Relaxed structures from a DFT study of gaseous W(O)Me; name: methyloxotungsten

They can include metastable forms and fragments. An ion may have rearranged or come apart. Learned potentials proposed many of the starting structures.

The neutral form of W(O)Me (1 C, 3 H, 1 O and 1 W atoms, quartet), relaxed in ωB97X-D3(BJ):
6
pbc="F F F"
W -0.422 0.03 -1.408
O 0.277 -1.069 -2.481
C -0.004 0.213 0.679
H 0.352 1.233 0.889
H 0.734 -0.489 1.072
H -0.936 0.081 1.249

The cation of W(O)Me (1 C, 3 H, 1 O and 1 W atoms, charge +1, triplet), relaxed in ωB97X-D3(BJ):
6
pbc="F F F"
W -0.95 -0.2 -1.166
O 0.239 -0.106 -2.291
C 0.064 0.042 0.614
H 0.762 0.881 0.58
H 0.598 -0.871 0.895
H -0.713 0.253 1.368

The anion of W(O)Me (1 C, 3 H, 1 O and 1 W atoms, charge -1, triplet), relaxed in ωB97X-D3(BJ):
6
pbc="F F F"
W 0.027 -0.04 -1.461
O 0.699 -1.34 -2.354
C -0.139 0.264 0.673
H 0.364 1.221 0.901
H 0.26 -0.505 1.343
H -1.212 0.401 0.897
